Relaxed structures from a DFT study of HfCp2Me2 adsorbed on bare RuO2(110)

They can include metastable forms and reference structures, such as a clean host or a free molecule. Learned potentials proposed many of the starting structures, and made any amorphous part.

A slab (C12H16HfO72Ru36, net moment 9.5 μB), relaxed in r2SCAN+rVV10 with the first 36 atoms held:
137
Lattice="11.253 0 0 -4.1649 10.4539 0 0 0 30" pbc="T T F"
O 0 0 5
O 8.683 1.742 5
O 6.114 3.484 5
O 3.544 5.227 5
O 0.975 6.969 5
O -1.594 8.711 5
O 2.367 0.725 6.229
Ru 4.341 0.871 6.229
Ru 9.967 0.871 6.229
O 6.316 1.017 6.229
O -0.202 2.467 6.229
Ru 1.772 2.613 6.229
Ru 7.398 2.613 6.229
O 3.747 2.759 6.229
O 8.481 4.21 6.229
Ru -0.797 4.356 6.229
Ru 4.829 4.356 6.229
O 1.177 4.501 6.229
O 5.911 5.952 6.229
Ru 2.26 6.098 6.229
Ru 7.886 6.098 6.229
O -1.392 6.244 6.229
O 3.342 7.694 6.229
Ru -0.31 7.84 6.229
Ru 5.316 7.84 6.229
O 7.29 7.986 6.229
O 0.773 9.436 6.229
Ru -2.879 9.582 6.229
Ru 2.747 9.582 6.229
O 4.721 9.728 6.229
O 0 0 7.457
O 8.683 1.742 7.457
O 6.114 3.484 7.457
O 3.544 5.227 7.457
O 0.975 6.969 7.457
O -1.594 8.711 7.457
O 4.34 0.865 8.1
O 1.77 2.607 8.099
O -0.799 4.356 8.102
O 7.883 6.097 8.102
O 5.316 7.84 8.104
O 2.743 9.576 8.1
Ru 3.055 1.737 9.325
Ru 0.487 3.482 9.319
Ru 9.161 5.232 9.33
Ru 6.607 6.964 9.332
Ru 4.028 8.71 9.323
Ru 1.461 10.45 9.326
O 1.975 0.141 9.393
O 6.706 1.593 9.37
Ru 8.681 1.739 9.409
O -0.597 1.883 9.385
O 4.137 3.334 9.369
Ru 6.111 3.481 9.411
O 8.085 3.629 9.377
O 1.569 5.08 9.38
Ru 3.542 5.223 9.41
O 5.519 5.369 9.377
O -1.005 6.824 9.386
Ru 0.966 6.971 9.412
O 2.945 7.111 9.389
O 7.686 8.561 9.386
Ru -1.597 8.709 9.441
O 0.375 8.857 9.395
O 5.113 10.306 9.379
Ru -4.162 10.446 9.409
O -0.795 4.363 10.542
O 4.341 0.867 10.557
O 1.774 2.611 10.562
O 7.885 6.103 10.58
O 5.322 7.844 10.551
O 2.744 9.581 10.571
O 8.663 1.729 11.335
O 6.101 3.469 11.341
O 3.546 5.204 11.337
O 0.976 6.962 11.361
O -1.603 8.697 11.383
O 7.077 10.448 11.354
Ru 4.344 0.868 12.406
Ru 1.77 2.603 12.415
Ru -0.79 4.345 12.391
Ru 5.308 7.837 12.401
Ru 2.742 9.577 12.425
O 8.506 4.21 12.541
Ru 7.883 6.083 12.463
O 2.367 0.718 12.58
O 6.297 0.993 12.637
O -0.198 2.489 12.596
Ru 7.398 2.616 12.649
O 3.733 2.726 12.633
O 1.17 4.471 12.641
O 5.907 5.971 12.573
O -1.377 6.224 12.577
O 3.361 7.704 12.611
Ru -0.276 7.797 12.609
O 7.268 7.991 12.609
O 0.769 9.431 12.628
Ru -2.934 9.601 12.605
O 4.701 9.707 12.646
Ru 9.942 0.891 12.671
Ru 4.831 4.351 12.655
Ru 2.288 6.076 12.676
O -0.024 0.088 13.784
O 8.681 1.764 13.804
O 6.126 3.5 13.783
O 3.561 5.22 13.811
O 1.047 6.944 13.785
H 7.42 6.548 14.379
O -1.66 8.722 14.387
H 8.958 5.527 14.536
H 2.583 0.302 14.846
H 0.008 9.907 14.802
C 8.109 5.981 15.039
H 6.228 8.823 14.985
C -1.05 9.831 15.068
H -0.09 5.534 15.364
H 7.509 5.179 15.466
H 0.861 7.899 15.941
C 6.635 8.686 15.975
H 0.615 0.147 16.216
Hf -2.298 7.687 16.206
H -1.078 9.704 16.168
C -0.334 6.081 16.261
H 5.933 6.673 16.608
C 0.172 7.354 16.568
C -3.815 9.641 16.631
C 6.496 7.567 16.827
H -1.766 4.764 17.349
C -1.213 5.689 17.302
C -0.4 7.771 17.798
C -3.428 9.106 17.883
C 7.222 7.824 18.006
C -1.229 6.72 18.264
H -0.192 8.692 18.321
H -2.825 9.599 18.631
H 7.288 7.167 18.858
H -1.778 6.717 19.191

A slab (C12H16HfO72Ru36, net moment 10.1 μB), relaxed in r2SCAN+rVV10 with the first 36 atoms held:
137
Lattice="11.253 0 0 -4.1649 10.4539 0 0 0 30" pbc="T T F"
O 0 0 5
O 8.683 1.742 5
O 6.114 3.484 5
O 3.544 5.227 5
O 0.975 6.969 5
O -1.594 8.711 5
O 2.367 0.725 6.229
Ru 4.341 0.871 6.229
Ru 9.967 0.871 6.229
O 6.316 1.017 6.229
O -0.202 2.467 6.229
Ru 1.772 2.613 6.229
Ru 7.398 2.613 6.229
O 3.747 2.759 6.229
O 8.481 4.21 6.229
Ru -0.797 4.356 6.229
Ru 4.829 4.356 6.229
O 1.177 4.501 6.229
O 5.911 5.952 6.229
Ru 2.26 6.098 6.229
Ru 7.886 6.098 6.229
O -1.392 6.244 6.229
O 3.342 7.694 6.229
Ru -0.31 7.84 6.229
Ru 5.316 7.84 6.229
O 7.29 7.986 6.229
O 0.773 9.436 6.229
Ru -2.879 9.582 6.229
Ru 2.747 9.582 6.229
O 4.721 9.728 6.229
O 0 0 7.457
O 8.683 1.742 7.457
O 6.114 3.484 7.457
O 3.544 5.227 7.457
O 0.975 6.969 7.457
O -1.594 8.711 7.457
O 4.337 0.874 8.11
O 1.777 2.61 8.11
O -0.794 4.354 8.101
O 7.885 6.099 8.098
O 5.317 7.839 8.098
O 2.744 9.584 8.102
Ru 5.617 0.006 9.333
Ru 0.497 3.478 9.333
Ru -2.082 5.227 9.317
Ru 6.601 6.969 9.325
Ru 4.032 8.711 9.317
Ru 11.252 0 9.414
O 1.975 0.145 9.388
O 6.708 1.596 9.376
Ru 3.057 1.742 9.353
Ru 8.684 1.742 9.409
O -0.594 1.888 9.376
O 4.14 3.339 9.389
Ru 6.116 3.484 9.414
O 8.09 3.631 9.373
O 1.57 5.08 9.377
Ru 3.542 5.229 9.415
O 5.518 5.373 9.383
O -0.999 6.822 9.374
Ru 0.975 6.969 9.413
O 2.949 7.116 9.374
O 7.684 8.565 9.383
Ru -1.593 8.709 9.416
O 0.38 8.857 9.377
O 5.113 10.307 9.373
O 4.346 0.867 10.594
O 1.768 2.617 10.594
O -0.797 4.357 10.552
O 7.887 6.098 10.564
O 5.316 7.841 10.564
O 2.747 9.581 10.552
O 11.239 0.003 11.338
O 8.684 1.742 11.335
O 6.128 3.482 11.338
O 3.533 5.24 11.342
O 0.975 6.969 11.342
O -1.583 8.698 11.342
Ru -0.808 4.363 12.399
Ru 7.885 6.099 12.414
Ru 5.318 7.839 12.414
Ru 2.758 9.575 12.399
Ru 4.354 0.865 12.492
Ru 1.762 2.619 12.492
O 2.376 0.737 12.559
O 6.329 0.985 12.585
O -0.214 2.499 12.586
O 3.739 2.748 12.558
O 8.491 4.228 12.623
Ru 4.823 4.351 12.615
O 1.143 4.498 12.596
O 5.921 5.968 12.611
O -1.407 6.23 12.631
O 3.357 7.709 12.63
O 7.282 7.971 12.611
O 0.807 9.44 12.595
Ru -2.873 9.588 12.614
O 4.712 9.71 12.623
Ru 9.961 0.883 12.658
Ru 7.407 2.601 12.658
Ru 2.246 6.098 12.669
Ru -0.296 7.841 12.669
O -0.006 0.017 13.758
O 8.684 1.742 13.798
O 6.121 3.467 13.758
O 3.524 5.215 13.77
O 0.975 6.969 13.809
O -1.573 8.723 13.769
H 3.603 0.282 14.524
H 1.41 1.648 14.536
H 4.69 1.834 14.532
H 2.514 3.188 14.521
C 4.384 0.892 15.002
C 1.729 2.587 15.004
H 5.254 0.279 15.233
H 0.867 3.211 15.237
H 5.111 3.934 15.574
H -3.127 9.968 15.562
H 2.761 4.893 16.413
H -0.783 9.036 16.448
C 4.632 3.712 16.516
C -2.666 10.202 16.508
Hf 3.056 1.738 16.651
C 3.391 4.21 16.962
C -1.428 9.719 16.98
H 0.037 1.167 17.401
H 6.069 2.291 17.445
C 0.969 0.628 17.482
C 5.139 2.838 17.506
C 3.121 3.638 18.23
C -1.183 10.306 18.246
C 1.877 0.683 18.562
C 4.214 2.801 18.573
H 2.248 3.822 18.838
H -0.318 10.134 18.869
H 1.758 1.263 19.465
H 4.314 2.23 19.482

A slab (C12H16HfO72Ru36, net moment 9.1 μB), relaxed in r2SCAN+rVV10 with the first 36 atoms held:
137
Lattice="11.253 0 0 -4.1649 10.4539 0 0 0 30" pbc="T T F"
O 0 0 5
O 8.683 1.742 5
O 6.114 3.484 5
O 3.544 5.227 5
O 0.975 6.969 5
O -1.594 8.711 5
O 2.367 0.725 6.229
Ru 4.341 0.871 6.229
Ru 9.967 0.871 6.229
O 6.316 1.017 6.229
O -0.202 2.467 6.229
Ru 1.772 2.613 6.229
Ru 7.398 2.613 6.229
O 3.747 2.759 6.229
O 8.481 4.21 6.229
Ru -0.797 4.356 6.229
Ru 4.829 4.356 6.229
O 1.177 4.501 6.229
O 5.911 5.952 6.229
Ru 2.26 6.098 6.229
Ru 7.886 6.098 6.229
O -1.392 6.244 6.229
O 3.342 7.694 6.229
Ru -0.31 7.84 6.229
Ru 5.316 7.84 6.229
O 7.29 7.986 6.229
O 0.773 9.436 6.229
Ru -2.879 9.582 6.229
Ru 2.747 9.582 6.229
O 4.721 9.728 6.229
O 0 0 7.457
O 8.683 1.742 7.457
O 6.114 3.484 7.457
O 3.544 5.227 7.457
O 0.975 6.969 7.457
O -1.594 8.711 7.457
O 4.339 0.873 8.106
O 1.775 2.609 8.105
O -0.796 4.35 8.098
O 7.881 6.097 8.102
O 5.316 7.839 8.104
O 2.745 9.583 8.108
Ru 5.617 0.008 9.336
Ru 3.064 1.736 9.344
Ru 0.489 3.481 9.323
Ru 9.171 5.221 9.318
Ru 6.594 6.972 9.334
Ru 4.036 8.706 9.331
Ru 11.252 -0.001 9.419
O 1.976 0.142 9.392
O 6.708 1.598 9.38
Ru 8.685 1.738 9.406
O -0.594 1.885 9.381
O 4.137 3.339 9.383
Ru 6.112 3.485 9.406
O 8.088 3.626 9.379
O 1.567 5.08 9.378
Ru 3.541 5.225 9.417
O 5.513 5.374 9.383
O -1.001 6.819 9.367
Ru 0.972 6.968 9.41
O 2.947 7.113 9.384
O 7.683 8.565 9.387
Ru -1.594 8.707 9.412
O 0.379 8.858 9.374
O 5.117 10.304 9.379
O 7.887 6.091 10.547
O 2.75 9.582 10.544
O 4.338 0.881 10.598
O 1.774 2.612 10.568
O -0.796 4.353 10.561
O 5.315 7.84 10.591
O 8.699 1.722 11.331
O 6.102 3.497 11.326
O 0.955 6.959 11.339
O -1.58 8.694 11.338
O 3.516 5.231 11.362
O -4.161 10.452 11.37
Ru 1.767 2.609 12.422
Ru -0.795 4.343 12.411
Ru 7.892 6.081 12.396
Ru 2.75 9.58 12.393
Ru 4.348 0.868 12.505
O 6.321 1.005 12.501
Ru 7.393 2.596 12.516
Ru 5.322 7.827 12.466
O 2.371 0.746 12.619
Ru 9.98 0.834 12.63
O -0.205 2.462 12.638
O 3.731 2.76 12.616
O 8.487 4.195 12.563
Ru 4.793 4.378 12.604
O 5.929 5.941 12.569
O -1.407 6.211 12.643
O 3.336 7.722 12.594
O 7.308 7.941 12.577
O 0.8 9.44 12.561
O 4.711 9.713 12.586
O 1.155 4.478 12.652
Ru 2.233 6.116 12.681
Ru -0.302 7.837 12.667
Ru -2.858 9.563 12.659
O 3.511 5.281 13.775
O 0.965 6.992 13.824
O -1.563 8.711 13.808
O -4.139 10.395 13.766
O 8.569 1.662 13.937
O 6.145 3.493 13.893
H 3.748 0.098 14.443
H 4.732 7.321 14.491
H 6.298 8.287 14.629
C 4.559 0.649 14.937
H -1.044 3.816 15.031
H 1.957 9.516 15.036
H 8.194 5.617 15.146
Hf 7.306 2.576 15.187
C 5.449 7.84 15.155
H 4.433 9.734 15.314
C 5.743 0.015 15.389
H 3.555 2.516 15.627
C 4.357 1.799 15.739
C 9.399 3.84 15.748
C 8.334 4.768 15.801
H 5.85 7.027 15.766
C 4.733 8.909 15.963
C 6.272 0.757 16.461
H 3.846 8.512 16.459
C 5.382 1.875 16.683
H 5.399 9.322 16.724
C 9.23 2.913 16.802
C 7.501 4.415 16.888
H 9.87 2.067 17.002
H 7.073 0.432 17.114
H 6.595 4.924 17.181
H 5.426 2.576 17.502
C 8.061 3.272 17.508
H 7.658 2.754 18.365

A slab (C12H16HfO72Ru36, net moment 5.6 μB), relaxed in rev-vdW-DF2 with the first 36 atoms held:
137
Lattice="11.316 0 0 -4.1882 10.5124 0 0 0 30.168" pbc="T T F"
O 0 0 5.028
O 8.732 1.752 5.028
O 6.148 3.503 5.028
O 3.564 5.256 5.028
O 0.981 7.008 5.028
O -1.603 8.76 5.028
O 2.38 0.729 6.264
Ru 4.365 0.876 6.264
Ru 10.023 0.876 6.264
O 6.351 1.023 6.264
O -0.203 2.481 6.264
Ru 1.782 2.628 6.264
Ru 7.439 2.628 6.264
O 3.768 2.775 6.264
O 8.528 4.234 6.264
Ru -0.802 4.38 6.264
Ru 4.856 4.38 6.264
O 1.184 4.526 6.264
O 5.944 5.985 6.264
Ru 2.273 6.132 6.264
Ru 7.93 6.132 6.264
O -1.4 6.279 6.264
O 3.361 7.737 6.264
Ru -0.312 7.884 6.264
Ru 5.346 7.884 6.264
O 7.331 8.031 6.264
O 0.777 9.489 6.264
Ru -2.895 9.636 6.264
Ru 2.762 9.636 6.264
O 4.747 9.783 6.264
O 0 0 7.499
O 8.732 1.752 7.499
O 6.148 3.503 7.499
O 3.564 5.256 7.499
O 0.981 7.008 7.499
O -1.603 8.76 7.499
O 4.362 0.878 8.166
O 1.786 2.625 8.166
O -0.799 4.378 8.159
O 7.929 6.132 8.156
O 5.346 7.883 8.156
O 2.759 9.638 8.159
Ru 5.649 0.005 9.379
O 1.98 0.138 9.434
O 6.75 1.612 9.428
Ru 3.074 1.751 9.395
O -0.603 1.89 9.428
O 4.168 3.364 9.434
Ru 0.498 3.498 9.38
O 8.129 3.643 9.426
O 1.584 5.115 9.427
Ru -2.094 5.256 9.368
O 5.544 5.394 9.431
O -1.001 6.868 9.425
Ru 6.638 7.007 9.373
O 2.96 7.147 9.426
O 7.732 8.621 9.43
Ru 4.054 8.759 9.368
O 0.375 8.899 9.427
O 5.146 10.372 9.426
Ru 11.314 0 9.454
Ru 8.732 1.751 9.456
Ru 6.149 3.503 9.455
Ru 3.564 5.256 9.454
Ru 0.98 7.007 9.453
Ru -1.604 8.759 9.454
O 4.368 0.873 10.626
O 1.778 2.629 10.626
O -0.803 4.379 10.59
O 7.93 6.132 10.599
O 5.346 7.883 10.599
O 2.762 9.636 10.59
O 11.307 0.004 11.387
O 8.731 1.75 11.39
O 6.155 3.498 11.388
O 3.558 5.259 11.386
O 0.979 7.007 11.384
O -1.598 8.754 11.385
Ru 4.374 0.868 12.546
Ru 1.772 2.633 12.546
Ru -0.81 4.383 12.464
Ru 7.928 6.132 12.475
Ru 5.348 7.881 12.475
Ru 2.768 9.63 12.463
O 2.392 0.746 12.599
O 6.351 0.988 12.615
O -0.206 2.512 12.613
O 3.755 2.756 12.598
O 8.538 4.255 12.631
O 1.152 4.515 12.611
O 5.958 6.003 12.623
O -1.418 6.258 12.628
O 3.377 7.756 12.627
O 7.317 8.011 12.622
O 0.807 9.499 12.609
O 4.736 9.758 12.632
Ru 10.025 0.881 12.696
Ru 7.438 2.619 12.696
Ru 4.853 4.371 12.669
Ru 2.263 6.13 12.688
Ru -0.304 7.884 12.688
Ru -2.894 9.643 12.666
O 0.011 0.012 13.803
O 8.731 1.75 13.806
O 6.136 3.488 13.804
O 3.557 5.25 13.791
O 0.98 7.007 13.805
O -1.597 8.765 13.789
H 3.615 0.163 14.618
H 1.422 1.675 14.612
H 4.611 1.791 14.577
H 2.542 3.22 14.582
C 4.366 0.832 15.075
C 1.752 2.623 15.076
H 5.284 0.281 15.314
H 0.89 3.259 15.316
H -2.486 9.553 15.608
H 3.938 4.652 15.762
H 5.966 2.962 16.246
H -0.004 0.843 16.647
C -2.393 10.043 16.574
Hf 3.062 1.731 16.731
C 4.068 4.048 16.66
C 5.131 3.151 16.918
C 0.906 0.484 17.124
H -0.48 9.186 17.342
C -1.327 9.851 17.49
C 3.18 4.009 17.769
H 2.26 4.582 17.868
C 4.9 2.548 18.186
C 1.423 0.893 18.383
C 2.63 0.17 18.614
H 5.536 1.81 18.67
C 3.704 3.1 18.721
H 0.968 1.611 19.061
H 3.262 0.243 19.495
H 3.262 2.856 19.683

A slab (C12H16HfO72Ru36, net moment 7.9 μB), relaxed in vdW-DF2 with the first 36 atoms held:
137
Lattice="11.6063 0 0 -4.2956 10.7821 0 0 0 30.942" pbc="T T F"
O 0 0 5.157
O 8.956 1.797 5.157
O 6.306 3.593 5.157
O 3.655 5.391 5.157
O 1.006 7.188 5.157
O -1.644 8.985 5.157
O 2.441 0.748 6.425
Ru 4.477 0.898 6.425
Ru 10.28 0.898 6.425
O 6.514 1.049 6.425
O -0.208 2.545 6.425
Ru 1.828 2.695 6.425
Ru 7.63 2.695 6.425
O 3.865 2.846 6.425
O 8.747 4.342 6.425
Ru -0.822 4.493 6.425
Ru 4.981 4.493 6.425
O 1.214 4.642 6.425
O 6.097 6.139 6.425
Ru 2.331 6.29 6.425
Ru 8.134 6.29 6.425
O -1.436 6.44 6.425
O 3.447 7.936 6.425
Ru -0.32 8.086 6.425
Ru 5.483 8.086 6.425
O 7.519 8.237 6.425
O 0.797 9.732 6.425
Ru -2.969 9.883 6.425
Ru 2.833 9.883 6.425
O 4.869 10.034 6.425
O 0 0 7.691
O 8.956 1.797 7.691
O 6.306 3.593 7.691
O 3.655 5.391 7.691
O 1.006 7.188 7.691
O -1.644 8.985 7.691
O 4.475 0.9 8.376
O 1.831 2.693 8.376
O -0.821 4.491 8.369
O 8.132 6.29 8.366
O 5.484 8.086 8.366
O 2.831 9.885 8.369
Ru 5.796 0.005 9.624
Ru 3.153 1.797 9.639
Ru 0.51 3.589 9.624
Ru -2.148 5.392 9.614
Ru 6.808 7.188 9.62
Ru 4.159 8.985 9.614
Ru 11.605 0.001 9.699
O 2.033 0.145 9.678
O 6.922 1.651 9.672
Ru 8.956 1.797 9.699
O -0.616 1.943 9.671
O 4.273 3.448 9.678
Ru 6.307 3.593 9.7
O 8.34 3.74 9.669
O 1.623 5.244 9.671
Ru 3.655 5.392 9.699
O 5.689 5.536 9.675
O -1.028 7.042 9.668
Ru 1.005 7.188 9.697
O 3.039 7.335 9.669
O 7.928 8.84 9.674
Ru -1.644 8.984 9.699
O 0.388 9.132 9.671
O 5.277 10.636 9.669
O 4.48 0.897 10.905
O 1.825 2.697 10.905
O -0.825 4.493 10.875
O 8.133 6.29 10.884
O 5.483 8.086 10.884
O 2.834 9.883 10.875
O 11.598 0.004 11.679
O 8.956 1.797 11.68
O 6.314 3.591 11.68
O 3.651 5.397 11.677
O 1.005 7.189 11.676
O -1.641 8.98 11.677
Ru -0.829 4.497 12.79
Ru 8.132 6.291 12.803
Ru 5.485 8.086 12.803
Ru 2.839 9.88 12.79
O 2.454 0.766 12.938
Ru 4.486 0.893 12.858
Ru 1.819 2.702 12.857
O 3.852 2.83 12.936
Ru 10.278 0.907 13.039
O 6.516 1.014 12.957
O -0.211 2.581 12.955
Ru 7.633 2.688 13.039
O 8.762 4.367 12.979
Ru 4.978 4.487 13.001
O 1.181 4.633 12.951
O 6.111 6.16 12.965
Ru 2.321 6.291 13.032
O -1.453 6.417 12.974
O 3.463 7.96 12.975
Ru -0.312 8.086 13.032
O 7.505 8.218 12.964
O 0.829 9.744 12.952
Ru -2.968 9.891 13
O 4.854 10.01 12.978
O 3.646 5.391 14.146
O -1.636 8.986 14.147
O 0.002 0.014 14.154
O 8.956 1.797 14.182
O 6.303 3.58 14.155
O 1.005 7.188 14.175
H 4.757 1.767 15.035
H 3.77 0.189 15.08
H 1.484 1.814 15.058
H 2.536 3.348 15.053
C 4.475 0.858 15.581
C 1.81 2.72 15.58
H 5.378 0.304 15.844
H 0.937 3.321 15.842
H -2.499 9.803 16.144
H 4.285 4.672 16.198
H 6.175 2.909 16.919
H 0.051 0.821 17.101
C 4.317 4.116 17.122
C -2.435 10.309 17.094
Hf 3.145 1.794 17.231
C 5.311 3.179 17.506
C 0.944 0.483 17.603
H -0.548 9.478 17.949
C -1.394 10.14 18.051
C 3.35 4.188 18.167
H 2.472 4.815 18.17
C 4.958 2.66 18.788
C 1.42 0.918 18.875
C 2.627 0.208 19.157
C 3.752 3.301 19.203
H 5.522 1.938 19.359
H 0.935 1.63 19.525
H 3.22 0.297 20.054
H 3.237 3.141 20.137

A slab (C12H16HfO72Ru36, net moment 5.1 μB), relaxed in rev-vdW-DF2 with the first 36 atoms held:
137
Lattice="11.316 0 0 -4.1882 10.5124 0 0 0 30.168" pbc="T T F"
O 0 0 5.028
O 8.732 1.752 5.028
O 6.148 3.503 5.028
O 3.564 5.256 5.028
O 0.981 7.008 5.028
O -1.603 8.76 5.028
O 2.38 0.729 6.264
Ru 4.365 0.876 6.264
Ru 10.023 0.876 6.264
O 6.351 1.023 6.264
O -0.203 2.481 6.264
Ru 1.782 2.628 6.264
Ru 7.439 2.628 6.264
O 3.768 2.775 6.264
O 8.528 4.234 6.264
Ru -0.802 4.38 6.264
Ru 4.856 4.38 6.264
O 1.184 4.526 6.264
O 5.944 5.985 6.264
Ru 2.273 6.132 6.264
Ru 7.93 6.132 6.264
O -1.4 6.279 6.264
O 3.361 7.737 6.264
Ru -0.312 7.884 6.264
Ru 5.346 7.884 6.264
O 7.331 8.031 6.264
O 0.777 9.489 6.264
Ru -2.895 9.636 6.264
Ru 2.762 9.636 6.264
O 4.747 9.783 6.264
O 0 0 7.499
O 8.732 1.752 7.499
O 6.148 3.503 7.499
O 3.564 5.256 7.499
O 0.981 7.008 7.499
O -1.603 8.76 7.499
O 4.362 0.875 8.162
O 1.783 2.622 8.162
O -0.801 4.374 8.155
O 7.925 6.13 8.158
O 5.344 7.881 8.159
O 2.759 9.634 8.164
Ru 5.646 0.007 9.382
O 1.98 0.135 9.441
O 6.748 1.61 9.426
Ru 3.08 1.744 9.389
Ru 8.732 1.747 9.448
O -0.604 1.888 9.431
O 4.166 3.362 9.427
Ru 0.491 3.5 9.373
Ru 6.145 3.502 9.446
O 8.129 3.639 9.431
O 1.581 5.114 9.427
Ru 9.222 5.25 9.368
O 5.54 5.394 9.432
O -1.003 6.864 9.421
Ru 6.631 7.01 9.379
O 2.959 7.144 9.436
O 7.729 8.62 9.433
Ru 4.057 8.753 9.377
O 0.374 8.9 9.431
O 5.147 10.367 9.424
Ru 3.561 5.253 9.456
Ru 0.976 7.006 9.452
Ru -1.605 8.755 9.453
Ru 7.126 10.51 9.458
O 4.364 0.888 10.632
O 1.783 2.624 10.603
O -0.803 4.374 10.599
O 7.929 6.123 10.585
O 5.345 7.883 10.624
O 2.765 9.637 10.583
O 8.749 1.716 11.384
O 6.121 3.511 11.377
O 3.539 5.247 11.408
O 0.966 6.989 11.385
O -1.607 8.746 11.385
O 7.121 10.504 11.415
Ru 1.775 2.614 12.482
Ru -0.81 4.362 12.478
Ru 7.927 6.11 12.458
Ru 5.342 7.864 12.526
Ru 2.752 9.626 12.457
O 2.382 0.744 12.639
Ru 4.369 0.859 12.573
O 6.345 0.996 12.554
O -0.206 2.478 12.642
Ru 7.427 2.604 12.572
O 8.528 4.22 12.581
O 5.96 5.976 12.596
O -1.426 6.239 12.643
O 3.353 7.756 12.612
O 7.33 7.983 12.607
O 0.794 9.485 12.58
O 4.719 9.752 12.628
Ru 10.028 0.835 12.68
O 3.745 2.752 12.652
Ru 4.82 4.389 12.659
O 1.159 4.488 12.652
Ru 2.244 6.135 12.697
Ru -0.316 7.872 12.697
Ru -2.887 9.613 12.684
O 3.558 5.286 13.783
O 0.969 7.01 13.828
O -1.588 8.767 13.826
O 7.126 10.472 13.786
O 6.164 3.513 13.946
O 8.638 1.678 13.986
H 3.737 0.019 14.524
H 4.839 7.43 14.499
H 6.452 8.296 14.816
C 4.563 0.612 14.963
H -1.05 3.906 15.102
H 1.969 9.549 15.07
Hf 7.367 2.612 15.226
H 8.21 5.678 15.225
C 5.538 7.876 15.257
C 5.768 0 15.413
H 4.57 9.805 15.438
H 3.528 2.475 15.663
C 4.353 1.772 15.765
C 9.441 3.9 15.816
H 5.825 6.992 15.848
C 8.359 4.816 15.876
C 4.801 8.933 16.068
C 6.305 0.768 16.467
H 3.863 8.54 16.488
C 5.397 1.879 16.692
C 9.283 2.957 16.864
H 5.431 9.284 16.899
C 7.525 4.439 16.961
H 7.115 0.453 17.127
H 9.94 2.113 17.061
H 6.606 4.938 17.26
H 5.437 2.589 17.513
C 8.101 3.292 17.572
H 7.7 2.757 18.429

A slab (C12H16HfO72Ru36, net moment 7.2 μB), relaxed in vdW-DF2 with the first 36 atoms held:
137
Lattice="11.6063 0 0 -4.2956 10.7821 0 0 0 30.942" pbc="T T F"
O 0 0 5.157
O 8.956 1.797 5.157
O 6.306 3.593 5.157
O 3.655 5.391 5.157
O 1.006 7.188 5.157
O -1.644 8.985 5.157
O 2.441 0.748 6.425
Ru 4.477 0.898 6.425
Ru 10.28 0.898 6.425
O 6.514 1.049 6.425
O -0.208 2.545 6.425
Ru 1.828 2.695 6.425
Ru 7.63 2.695 6.425
O 3.865 2.846 6.425
O 8.747 4.342 6.425
Ru -0.822 4.493 6.425
Ru 4.981 4.493 6.425
O 1.214 4.642 6.425
O 6.097 6.139 6.425
Ru 2.331 6.29 6.425
Ru 8.134 6.29 6.425
O -1.436 6.44 6.425
O 3.447 7.936 6.425
Ru -0.32 8.086 6.425
Ru 5.483 8.086 6.425
O 7.519 8.237 6.425
O 0.797 9.732 6.425
Ru -2.969 9.883 6.425
Ru 2.833 9.883 6.425
O 4.869 10.034 6.425
O 0 0 7.691
O 8.956 1.797 7.691
O 6.306 3.593 7.691
O 3.655 5.391 7.691
O 1.006 7.188 7.691
O -1.644 8.985 7.691
O 4.474 0.898 8.375
O 1.83 2.69 8.372
O -0.821 4.489 8.366
O 8.13 6.289 8.368
O 5.482 8.084 8.369
O 2.829 9.883 8.372
Ru 5.791 0.007 9.63
Ru 3.16 1.789 9.638
Ru 0.505 3.591 9.618
Ru 9.459 5.387 9.615
Ru 6.804 7.19 9.624
Ru 4.159 8.98 9.62
Ru 11.604 -0.001 9.701
O 2.034 0.143 9.684
O 6.92 1.65 9.672
Ru 8.958 1.792 9.69
O -0.617 1.941 9.671
O 4.271 3.446 9.672
Ru 6.303 3.594 9.688
O 8.34 3.737 9.672
O 1.621 5.243 9.672
Ru 3.654 5.389 9.699
O 5.686 5.537 9.673
O -1.03 7.038 9.667
Ru 1.002 7.186 9.697
O 3.037 7.332 9.677
O 7.926 8.839 9.678
Ru -1.645 8.982 9.699
O 0.386 9.132 9.674
O 5.277 10.632 9.668
O 4.476 0.908 10.921
O 1.83 2.693 10.888
O -0.823 4.487 10.882
O 8.133 6.283 10.873
O 5.481 8.086 10.9
O 2.835 9.885 10.867
O 8.976 1.771 11.672
O 6.285 3.604 11.667
O 3.638 5.388 11.699
O 0.994 7.177 11.678
O -1.643 8.974 11.679
O 7.308 10.78 11.706
Ru 1.83 2.688 12.809
Ru -0.822 4.48 12.801
Ru 8.13 6.278 12.789
Ru 5.481 8.079 12.835
Ru 2.83 9.88 12.78
Ru 4.486 0.894 12.908
O 6.516 1.033 12.896
Ru 7.624 2.678 12.878
O 8.751 4.335 12.92
O 6.112 6.136 12.945
O 0.825 9.74 12.946
O 2.451 0.771 12.988
Ru 10.3 0.869 13.018
O -0.207 2.551 12.984
O 3.854 2.836 12.986
Ru 4.946 4.512 12.997
O 1.193 4.609 12.994
Ru 2.311 6.298 13.042
O -1.461 6.399 12.989
O 3.447 7.965 12.962
Ru -0.318 8.078 13.04
O 7.513 8.197 12.963
Ru -2.96 9.869 13.027
O 4.846 10.022 12.968
O 3.642 5.425 14.145
O 7.318 10.75 14.148
O 0.992 7.19 14.191
O -1.636 8.969 14.178
O 6.357 3.596 14.338
O 8.865 1.785 14.395
H 5.131 7.794 15.026
H -0.514 10.734 15.059
C 4.536 0.611 15.477
Hf 7.629 2.778 15.636
H 6.703 8.477 15.585
H 1.986 10.012 15.591
H 8.628 5.853 15.684
H -0.999 4.02 15.807
C 5.815 0.159 15.889
C 5.706 8.168 15.897
H 4.869 10.178 15.897
H 3.337 2.393 16.139
C 4.24 1.806 16.226
C 9.727 4.052 16.432
C 8.671 5.007 16.357
H 5.793 7.292 16.547
C 4.946 9.322 16.571
C 6.345 1.076 16.846
H 3.939 9.014 16.863
C 5.305 2.086 17.072
C 7.721 4.696 17.37
C 9.428 3.147 17.488
H 5.475 9.65 17.47
H 7.113 0.802 17.563
H 6.807 5.236 17.568
H 10.034 2.305 17.787
H 5.338 2.881 17.801
C 8.189 3.546 18.068
H 7.694 3.064 18.896
